Relaxed structures: P63/mmc PtSb(10-10) on Pnma SrHfO3(001)

2 cells of PtSb(10-10) on 1 of SrHfO3(001), with [0001] along [100]; the film is strained by +4.7% and −2.1% in the plane and −1.3% along its normal. The learned potential PET-MAD placed the film on the substrate, for up to three pairs of terminations. DFT then relaxed up to 6 Å on each side of the interface, with the rest of the substrate held and the rest of the film rigid, and the same atoms of each slab alone.

The interface (14 Hf, 42 O, 16 Pt, 16 Sb and 14 Sr atoms), relaxed in r2SCAN+rVV10:
102
Lattice="5.779 0 0 0 8.1463 0 0 0 48" pbc="T T F"
O 1.903 0.051 7.093
O 1.902 4.026 7.093
O 5.577 6.112 7.624
Sr 3.018 6.114 7.799
Sr 3.037 2.041 7.955
O 5.605 2.039 8.043
Hf 0.235 4.12 8.055
Hf 0.235 8.103 8.054
O 4.115 4.258 9.21
O 4.116 7.964 9.211
O 1.126 4.311 9.782
O 1.126 7.907 9.781
O 2.74 2.038 10.483
Hf 2.921 0.008 10.856
Sr 0.147 2.038 10.915
Hf 2.921 4.067 10.856
Sr 5.608 6.111 10.902
O 2.985 6.111 11.245
O 4.516 0.291 12.145
O 4.516 3.782 12.145
O 1.627 0.291 12.508
O 1.627 3.782 12.508
O 0.079 6.11 13.374
Sr 3.031 2.037 13.737
Hf 0 0 13.767
Hf 0 4.073 13.767
Sr 2.748 6.11 13.797
O 5.7 2.037 14.16
O 4.152 4.364 15.025
O 4.152 7.855 15.025
O 1.263 4.364 15.389
O 1.263 7.855 15.389
O 2.81 2.037 16.255
Hf 2.889 0 16.648
Hf 2.889 4.073 16.648
Sr 5.638 6.11 16.618
Sr 0.141 2.037 16.677
O 2.969 6.11 17.04
O 4.516 0.291 17.906
O 4.516 3.782 17.906
O 1.627 0.291 18.27
O 1.627 3.782 18.27
O 0.079 6.11 19.136
Hf 0 0 19.528
Sr 3.031 2.037 19.498
Hf 0 4.073 19.528
Sr 2.748 6.11 19.558
O 5.7 2.037 19.921
O 4.152 4.364 20.787
O 4.152 7.855 20.787
O 1.281 4.338 21.176
O 1.281 7.881 21.176
O 2.801 2.037 22.052
Sr 0.202 2.037 22.348
Sr 5.612 6.11 22.305
Hf 2.893 4.076 22.462
Hf 2.893 8.143 22.462
O 3.005 6.11 22.826
O 4.744 0.18 23.412
O 4.744 3.893 23.412
O 1.855 0.203 24.236
O 1.855 3.87 24.235
O 0.2 6.11 24.967
Hf 5.712 0.031 25.088
Hf 5.712 4.042 25.088
O 0.13 2.037 25.395
Sr 2.784 6.11 25.47
Sr 2.789 2.037 25.941
O 4.096 4.159 26.297
O 4.096 8.06 26.298
Sb 5.554 4.091 28.127
Sb 5.553 8.126 28.127
Pt 1.29 2.035 29.259
Pt 4.195 2.035 29.293
Pt 1.293 6.108 29.267
Pt 4.2 6.109 29.351
Sb 2.72 0.004 30.317
Sb 2.72 4.066 30.317
Sb 5.652 2.035 31.616
Sb 5.671 6.108 31.628
Pt 1.35 0.005 32.73
Pt 1.35 4.065 32.73
Pt 4.204 4.074 32.73
Pt 4.204 8.143 32.73
Sb 2.76 2.035 33.92
Sb 2.76 6.108 33.92
Sb 5.65 -0.001 35.089
Sb 5.65 4.072 35.089
Pt 1.305 2.036 36.269
Pt 4.211 2.035 36.267
Pt 1.305 6.109 36.269
Pt 4.211 6.109 36.267
Sb 2.758 4.071 37.409
Sb 2.758 8.144 37.409
Sb 5.649 2.032 38.683
Sb 5.649 6.105 38.683
Pt 1.341 4.064 39.698
Pt 4.173 4.069 39.694
Pt 1.341 8.137 39.698
Pt 4.173 8.142 39.694
Sb 2.761 2.033 40.931
Sb 2.761 6.106 40.931

The strained slab of P63/mmc PtSb(10-10) alone (16 Pt and 16 Sb atoms), relaxed in r2SCAN+rVV10:
32
Lattice="5.779 0 0 0 8.1463 0 0 0 25.92" pbc="T T F"
Sb 0.964 0 6.571
Sb 0.964 4.073 6.571
Pt 2.386 2.037 7.77
Pt 5.323 2.036 7.771
Pt 2.386 6.11 7.77
Pt 5.323 6.109 7.771
Sb 3.854 0 8.761
Sb 3.854 4.073 8.761
Sb 0.966 2.038 10.084
Sb 0.966 6.112 10.084
Pt 2.43 0.002 11.191
Pt 5.279 0.002 11.19
Pt 2.43 4.075 11.191
Pt 5.279 4.075 11.19
Sb 3.855 2.039 12.375
Sb 3.855 6.112 12.375
Sb 0.966 0.003 13.544
Sb 0.966 4.076 13.544
Pt 2.4 2.039 14.723
Pt 5.306 2.039 14.721
Pt 2.4 6.113 14.723
Pt 5.306 6.112 14.721
Sb 3.853 0.001 15.864
Sb 3.853 4.074 15.864
Sb 0.965 2.036 17.138
Sb 0.965 6.109 17.138
Pt 5.267 -0.001 18.149
Pt 5.267 4.072 18.149
Pt 2.436 4.068 18.152
Pt 2.436 8.141 18.152
Sb 3.856 2.037 19.386
Sb 3.856 6.11 19.386

The interface (14 Hf, 42 O, 16 Pt, 16 Sb and 14 Sr atoms), relaxed in r2SCAN+rVV10:
102
Lattice="5.779 0 0 0 8.1463 0 0 0 48" pbc="T T F"
O 3.834 0.053 7.021
O 1.865 3.99 7.132
O 0.08 6.12 7.72
Sr 2.809 6.144 7.949
Sr 2.91 2.06 8.05
Hf 0.217 4.112 8.136
Hf 5.471 8.093 8.054
O 5.69 2.034 8.213
O 4.085 4.314 9.239
O 1.469 7.964 9.442
O 4.405 7.778 9.636
O 1.128 4.251 9.862
O 2.846 2.035 10.583
Hf 2.93 4.072 10.942
Hf 2.866 0.001 10.955
Sr 0.105 2.029 10.95
Sr 5.72 6.144 10.965
O 2.874 6.103 11.346
O 4.516 0.291 12.224
O 4.516 3.782 12.224
O 1.627 0.291 12.588
O 1.627 3.782 12.588
O 0.079 6.11 13.453
Hf 0 0 13.846
Sr 3.031 2.037 13.816
Hf 0 4.073 13.846
Sr 2.748 6.11 13.876
O 5.7 2.037 14.239
O 4.152 4.364 15.105
O 4.152 7.855 15.105
O 1.263 4.364 15.468
O 1.263 7.855 15.468
O 2.81 2.037 16.334
Hf 2.889 0 16.727
Hf 2.889 4.073 16.727
Sr 5.638 6.11 16.697
Sr 0.141 2.037 16.757
O 2.969 6.11 17.12
O 4.516 0.291 17.985
O 4.516 3.782 17.985
O 1.627 0.291 18.349
O 1.627 3.782 18.349
O 0.079 6.11 19.215
Hf 0 0 19.608
Sr 3.031 2.037 19.578
Hf 0 4.073 19.608
Sr 2.748 6.11 19.637
O 5.7 2.037 20
O 4.152 4.364 20.866
O 4.152 7.855 20.866
O 1.339 7.798 21.093
O 1.257 4.348 21.276
O 2.828 2.037 22.148
Sr 0.009 1.912 22.473
Hf 2.88 4.082 22.489
Sr 5.669 6.17 22.458
Hf 2.858 8.126 22.508
O 3.024 6.098 22.857
O 4.713 3.856 23.552
O 1.18 0.099 23.659
O 4.161 0.24 24.079
O 1.846 3.957 24.326
O 5.707 6.077 25.12
Hf 5.747 4.02 25.166
Sr 2.994 6.129 25.424
Hf 0.203 8.13 25.395
O 0.138 2.04 25.499
Sr 2.9 1.926 25.64
O 1.872 8.01 26.316
O 4.075 4.061 26.409
Sb 4.595 8.057 28.21
Sb 4.618 4.01 28.37
Pt 0.319 6.068 29.339
Pt 0.305 1.913 29.352
Pt 3.179 1.952 29.364
Pt 3.183 6.04 29.406
Sb 1.741 3.99 30.438
Sb 1.727 8.073 30.414
Sb 4.643 1.957 31.701
Sb 4.656 6.035 31.708
Pt 0.329 3.991 32.82
Pt 3.175 3.998 32.807
Pt 0.32 8.074 32.822
Pt 3.183 8.068 32.823
Sb 1.749 1.96 34.013
Sb 1.749 6.033 34.013
Sb 4.638 3.997 35.182
Sb 4.638 8.07 35.182
Pt 0.293 1.961 36.362
Pt 3.2 1.96 36.36
Pt 0.293 6.034 36.362
Pt 3.2 6.034 36.36
Sb 1.747 3.995 37.502
Sb 1.747 8.069 37.502
Sb 4.638 1.957 38.777
Sb 4.638 6.03 38.777
Pt 0.33 3.989 39.791
Pt 3.161 3.994 39.788
Pt 0.33 8.062 39.791
Pt 3.161 8.067 39.788
Sb 1.75 1.958 41.025
Sb 1.75 6.031 41.025
